Relaxed structures: C2/m TaTe2(20-1) on Fm-3m TaN(100)

3 cells of TaTe2(20-1) on 11 of TaN(100), with [112] along [01-2]; the film is strained by +3.9% and −4.4% in the plane and +0.7% along its normal. The learned potential PET-MAD placed the film on the substrate, for up to three pairs of terminations. DFT then relaxed up to 6 Å on each side of the interface, with the rest of the substrate held and the rest of the film rigid, and the same atoms of each slab alone.

The interface (66 N, 84 Ta and 36 Te atoms), relaxed in r2SCAN+rVV10:
186
Lattice="3.1032 9.3095 0 -9.3095 6.2063 0 0 0 38.4" pbc="T T F"
N -3.381 3.003 6.774
N -0.277 3.003 6.774
N -6.484 6.106 6.774
N -3.381 6.106 6.774
N -0.277 6.106 6.774
N -6.484 9.209 6.774
N -3.381 9.209 6.774
N -0.277 9.209 6.774
N 2.826 9.209 6.774
N -6.484 12.312 6.774
N -3.381 12.312 6.774
Ta -1.831 1.448 7.135
Ta -4.934 4.551 7.135
Ta -1.831 4.551 7.135
Ta 1.272 4.551 7.135
Ta -8.037 7.654 7.135
Ta -4.934 7.654 7.135
Ta -1.831 7.654 7.135
Ta 1.272 7.654 7.135
Ta -4.934 10.757 7.135
Ta -1.831 10.757 7.135
Ta -4.934 13.86 7.135
Ta -3.341 3.025 9.06
Ta -0.238 3.025 9.06
Ta -6.444 6.128 9.06
Ta -3.341 6.128 9.06
Ta -0.238 6.128 9.06
Ta -6.444 9.231 9.06
Ta -3.341 9.231 9.06
Ta -0.238 9.231 9.06
Ta 2.865 9.231 9.06
Ta -6.444 12.334 9.06
Ta -3.341 12.334 9.06
N -1.789 1.476 9.312
N -4.892 4.58 9.312
N -1.789 4.58 9.312
N 1.314 4.58 9.312
N -7.995 7.683 9.312
N -4.892 7.683 9.312
N -1.789 7.683 9.312
N 1.314 7.683 9.312
N -4.892 10.786 9.312
N -1.789 10.786 9.312
N -4.892 13.889 9.312
N -3.404 3.011 11.315
N -0.301 3.011 11.315
N -6.507 6.114 11.315
N -3.404 6.114 11.315
N -0.301 6.114 11.315
N -6.507 9.217 11.315
N -3.404 9.217 11.315
N -0.301 9.217 11.315
N 2.802 9.217 11.315
N -6.507 12.32 11.315
N -3.404 12.32 11.315
Ta -1.844 1.462 11.527
Ta -4.947 4.565 11.527
Ta -1.844 4.565 11.527
Ta 1.259 4.565 11.527
Ta -8.05 7.668 11.527
Ta -4.947 7.668 11.527
Ta -1.844 7.668 11.527
Ta 1.259 7.668 11.527
Ta -4.947 10.771 11.527
Ta -1.844 10.771 11.527
Ta -4.947 13.874 11.527
Ta 0.009 0.155 13.476
Ta -3.091 3.235 13.498
Ta 0.009 3.234 13.508
Ta -6.185 6.297 13.51
Ta -3.107 6.307 13.517
Ta 0.01 6.335 13.486
Ta -0.001 9.435 13.509
Ta -6.206 9.461 13.504
Ta -3.11 9.456 13.506
Ta -6.189 12.526 13.503
Ta -3.098 12.539 13.507
N -4.663 7.888 13.744
N -1.567 7.886 13.721
N 1.567 7.877 13.748
N -1.546 1.69 13.759
N -4.647 4.75 13.812
N -1.545 4.773 13.814
N 1.546 4.792 13.805
N -7.743 7.885 13.755
N -4.649 10.996 13.829
N -1.562 11.001 13.81
N -4.665 14.088 13.777
N -0.06 0.209 15.693
N -6.204 6.188 15.731
N 0.065 6.357 15.734
N -0.111 9.301 15.729
N -3.095 3.181 15.81
N -3.25 6.313 15.777
N -3.135 9.31 15.77
N -6.36 9.438 15.763
N -0.062 3.162 15.874
Ta -1.589 7.665 15.892
N -6.229 12.52 15.873
N -3.202 12.505 15.876
Ta -1.707 1.581 15.993
Ta -1.573 4.829 16.035
Ta 1.44 4.79 16.048
Ta -7.776 7.77 15.967
Ta -4.835 7.861 15.955
Ta 1.611 7.962 15.97
Ta -1.619 10.904 16.028
Ta -4.779 14.155 16.001
Ta -4.642 4.619 16.061
Ta -4.703 10.879 16.058
Ta -0.074 9.524 17.93
Ta -0.03 0.02 17.975
Ta -3.109 6.181 18.026
Ta -0.064 6.332 17.975
Ta -6.228 6.533 17.972
N -1.639 7.898 17.967
Ta -6.179 9.422 17.986
Ta -3.146 9.554 18.006
N -1.516 1.704 18.114
Ta -3.18 3.171 18.068
Ta -0.002 3.375 18.11
N 1.507 7.828 18.086
N -4.541 7.907 18.076
N -7.872 7.957 18.104
Ta -6.258 12.319 18.137
Ta -3.062 12.69 18.132
N -4.675 14.058 18.166
N -1.603 4.704 18.315
N 1.528 4.743 18.317
N -4.724 4.873 18.285
N -4.624 11.037 18.318
N -1.616 11.026 18.299
Te -0.068 7.562 20.724
Te -6.221 7.783 20.691
Te 3.048 9.305 20.808
Te -3.126 5.94 20.893
Te -3.034 9.476 20.864
Te -6.216 11.71 21.141
Te -3.032 2.196 21.174
Te 0.12 3.693 21.166
Te -3.101 13.195 21.249
Ta -8.061 7.657 22.696
Ta 1.053 9.09 22.736
Ta -5.036 9.265 22.706
Ta -2.015 4.425 22.783
Ta 0.867 6.069 22.785
Ta -5.128 6.27 22.773
Ta -1.961 7.675 22.788
Ta -2.092 10.973 22.833
Ta -5.448 13.885 22.817
Te -1.026 2.091 24.191
Te -7.252 9.97 24.214
Te -4.228 3.974 24.31
Te -4.287 11.61 24.303
Te -7.189 6.039 24.691
Te -0.94 9.484 24.749
Te -1.039 5.876 24.805
Te 2.029 7.503 24.83
Te -4.069 7.809 24.754
Te -3.026 2.244 27.693
Te -6.129 4.313 27.693
Te -9.233 6.382 27.693
Te -0.019 3.845 27.753
Te -3.122 5.913 27.753
Te -6.225 7.982 27.753
Te 0.026 7.754 28.2
Te -3.077 9.822 28.2
Te -6.18 11.891 28.2
Ta 1.279 9.964 29.604
Ta -1.824 12.032 29.604
Ta -4.927 14.101 29.604
Ta -2.074 4.088 29.669
Ta 0.785 5.467 29.724
Ta -5.177 6.157 29.669
Ta -2.318 7.535 29.724
Ta -8.281 8.226 29.669
Ta -5.421 9.604 29.724
Te 2.037 7.68 31.158
Te -1.067 9.749 31.158
Te -4.17 11.818 31.158
Te -1.028 2.256 31.592
Te -4.131 4.324 31.592
Te -1.107 5.952 31.635
Te -7.235 6.393 31.592
Te -4.21 8.021 31.635
Te -7.313 10.09 31.635

The slab of Fm-3m TaN(100) alone (66 N and 66 Ta atoms), relaxed in r2SCAN+rVV10:
132
Lattice="3.1032 9.3095 0 -9.3095 6.2063 0 0 0 25.6" pbc="T T F"
N -3.381 3.003 7.026
N -0.277 3.003 7.026
N -6.484 6.106 7.026
N -3.381 6.106 7.026
N -0.277 6.106 7.026
N -6.484 9.209 7.026
N -3.381 9.209 7.026
N -0.277 9.209 7.026
N 2.826 9.209 7.026
N -6.484 12.312 7.026
N -3.381 12.312 7.026
Ta -1.831 1.448 7.387
Ta -4.934 4.551 7.387
Ta -1.831 4.551 7.387
Ta 1.272 4.551 7.387
Ta -8.037 7.654 7.387
Ta -4.934 7.654 7.387
Ta -1.831 7.654 7.387
Ta 1.272 7.654 7.387
Ta -4.934 10.757 7.387
Ta -1.831 10.757 7.387
Ta -4.934 13.86 7.387
Ta -3.341 3.025 9.312
Ta -0.238 3.025 9.312
Ta -6.444 6.128 9.312
Ta -3.341 6.128 9.312
Ta -0.238 6.128 9.312
Ta -6.444 9.231 9.312
Ta -3.341 9.231 9.312
Ta -0.238 9.231 9.312
Ta 2.865 9.231 9.312
Ta -6.444 12.334 9.312
Ta -3.341 12.334 9.312
N -1.789 1.476 9.563
N -4.892 4.58 9.563
N -1.789 4.58 9.563
N 1.314 4.58 9.563
N -7.995 7.683 9.563
N -4.892 7.683 9.563
N -1.789 7.683 9.563
N 1.314 7.683 9.563
N -4.892 10.786 9.563
N -1.789 10.786 9.563
N -4.892 13.889 9.563
N -3.404 3.011 11.567
N -0.301 3.011 11.567
N -6.507 6.114 11.567
N -3.404 6.114 11.567
N -0.301 6.114 11.567
N -6.507 9.217 11.567
N -3.404 9.217 11.567
N -0.301 9.217 11.567
N 2.802 9.217 11.567
N -6.507 12.32 11.567
N -3.404 12.32 11.567
Ta -1.844 1.462 11.778
Ta -4.947 4.565 11.778
Ta -1.844 4.565 11.778
Ta 1.259 4.565 11.778
Ta -8.05 7.668 11.778
Ta -4.947 7.668 11.778
Ta -1.844 7.668 11.778
Ta 1.259 7.668 11.778
Ta -4.947 10.771 11.778
Ta -1.844 10.771 11.778
Ta -4.947 13.874 11.778
Ta 0.017 0.123 13.743
Ta -3.088 3.228 13.743
Ta 0.022 3.224 13.743
Ta -6.189 6.329 13.742
Ta -3.082 6.328 13.743
Ta 0.016 6.331 13.742
Ta -6.188 9.434 13.744
Ta -3.088 9.433 13.743
Ta 0.022 9.43 13.743
Ta -6.186 12.535 13.742
Ta -3.083 12.537 13.744
N -1.544 1.672 14.043
N -4.646 4.775 14.045
N -1.54 4.771 14.044
N 1.559 4.774 14.045
N -7.747 7.876 14.044
N -4.646 7.875 14.044
N -1.544 7.878 14.044
N 1.563 7.874 14.044
N -4.644 10.981 14.045
N -1.541 10.977 14.043
N -4.646 14.082 14.045
N -0.076 0.058 16.015
N -3.176 3.162 16.017
N -0.075 3.162 16.018
N -6.28 6.267 16.019
N -3.179 6.267 16.015
N -0.074 6.264 16.016
N -6.281 9.37 16.016
N -3.176 9.369 16.018
N -0.076 9.368 16.015
N -6.28 12.473 16.02
N -3.178 12.476 16.016
Ta -1.62 1.616 16.243
Ta -4.722 4.723 16.244
Ta -1.622 4.724 16.243
Ta 1.484 4.722 16.245
Ta -7.829 7.825 16.244
Ta -4.724 7.829 16.243
Ta -1.62 7.822 16.243
Ta 1.48 7.825 16.244
Ta -4.723 10.931 16.244
Ta -1.621 10.932 16.242
Ta -4.723 14.036 16.245
Ta -3.025 3.288 18.17
Ta 0.084 3.291 18.17
Ta -9.23 6.395 18.169
Ta -6.126 6.382 18.171
Ta -3.022 6.388 18.169
Ta 0.079 6.396 18.17
Ta -6.125 9.494 18.17
Ta -3.025 9.489 18.17
Ta 0.082 9.497 18.168
Ta -6.123 12.593 18.172
Ta -3.021 12.593 18.17
N -1.486 1.726 18.56
N -4.59 4.824 18.565
N -1.486 4.827 18.56
N -7.691 7.93 18.56
N -4.59 7.928 18.56
N -1.487 7.93 18.561
N 1.618 7.931 18.559
N -7.692 11.036 18.562
N -4.589 11.031 18.564
N -1.486 11.031 18.56
N -4.59 14.136 18.561

The strained slab of C2/m TaTe2(20-1) alone (18 Ta and 36 Te atoms), relaxed in r2SCAN+rVV10:
54
Lattice="3.1032 9.3095 0 -9.3095 6.2063 0 0 0 24" pbc="T T F"
Te -0.345 6.7 6.541
Te -3.451 5.02 6.627
Te -6.49 6.981 6.56
Te 2.776 8.379 6.575
Te -3.318 8.687 6.623
Te -0.128 10.483 6.834
Te -0.232 2.895 6.994
Te -3.381 12.444 7.041
Te -6.491 10.741 7.052
Ta -8.479 6.831 8.515
Ta -5.3 8.488 8.531
Ta -2.189 10.243 8.545
Ta -2.48 3.416 8.594
Ta 0.558 5.148 8.604
Ta -5.404 5.369 8.593
Ta -2.328 6.801 8.57
Ta 0.712 8.256 8.562
Ta -5.623 12.999 8.628
Te -1.36 1.176 10.093
Te -7.559 9.076 10.07
Te -4.484 10.743 10.1
Te -4.571 3.17 10.256
Te -1.384 4.952 10.531
Te -7.496 5.252 10.494
Te -1.268 8.604 10.502
Te 1.761 6.614 10.587
Te -4.354 6.959 10.562
Te -0.35 3.008 13.548
Te -3.453 5.077 13.548
Te -6.556 7.146 13.548
Te 2.849 8.649 13.487
Te -0.254 10.717 13.487
Te -3.357 12.786 13.487
Te -0.305 6.917 13.994
Te -3.408 8.986 13.994
Te -6.511 11.055 13.994
Ta 0.948 9.127 15.399
Ta -2.155 11.196 15.399
Ta -5.258 13.265 15.399
Ta -2.405 3.251 15.463
Ta 0.454 4.63 15.519
Ta -5.508 5.32 15.463
Ta -2.649 6.699 15.519
Ta -8.612 7.389 15.463
Ta -5.752 8.768 15.519
Te 1.706 6.844 16.953
Te -1.397 8.912 16.953
Te -4.501 10.981 16.953
Te -1.359 1.419 17.387
Te -4.462 3.488 17.387
Te -1.438 5.116 17.43
Te -7.566 5.557 17.387
Te -4.541 7.185 17.43
Te -7.644 9.254 17.43
